Relaxed structures: P63/mmc SrCuAs(10-12) on F-43m InP(110)

1 cell of SrCuAs(10-12) on 2 of InP(110), with [1-210] along [1-10]; the film is strained by +4.7% and −1.9% in the plane and −0.6% along its normal. The learned potential PET-MAD placed the film on the substrate, for up to three pairs of terminations. DFT then relaxed up to 6 Å on each side of the interface, with the rest of the substrate held and the rest of the film rigid, and the same atoms of each slab alone.

The strained slab of P63/mmc SrCuAs(10-12) alone (16 As, 16 Cu and 16 Sr atoms), relaxed in r2SCAN+rVV10:
48
Lattice="4.162 0 0 0 11.772 0 0 0 33.6" pbc="T T F"
As 0.02 0.24 6.801
Cu 2.101 6.45 6.867
Sr 2.101 9.723 7.017
Sr 0.02 3.423 7.211
As 0.02 6.95 7.527
Cu 2.101 1.082 7.606
As 2.101 2.799 9.429
Cu 0.02 8.626 9.383
Sr 0.02 0.197 9.895
Sr 2.102 6.086 9.923
As 2.101 9.398 10.33
Cu 0.02 3.593 10.355
As 0.022 5.176 12.19
Cu 2.1 11.065 12.186
Sr 2.101 2.659 12.651
Sr 0.02 8.545 12.654
As 0.018 0.15 13.12
Cu 2.1 6.031 13.117
Cu 0.019 1.806 14.95
As 2.103 7.689 14.953
Sr 0.02 5.172 15.415
Sr 2.101 11.058 15.418
As 2.099 2.663 15.883
Cu 0.019 8.544 15.881
Cu 2.1 4.319 17.714
As 0.022 10.202 17.717
Sr 0.02 1.799 18.182
Sr 2.101 7.685 18.178
As 0.018 5.176 18.647
Cu 2.1 11.057 18.645
As 2.103 0.943 20.48
Cu 0.019 6.832 20.477
Sr 2.101 4.312 20.945
Sr 0.02 10.198 20.942
Cu 0.019 1.798 21.408
As 2.099 7.689 21.41
Cu 2.1 9.289 23.235
As 0.021 3.459 23.269
Sr 2.1 0.907 23.678
Sr 0.019 6.788 23.651
Cu 2.102 4.263 24.207
As 0.019 10.092 24.171
Cu 0.023 0.047 25.984
As 2.105 5.912 26.077
Sr 2.098 9.443 26.403
Sr 0.024 3.183 26.549
Cu 0.024 6.565 26.667
As 2.105 0.862 26.804
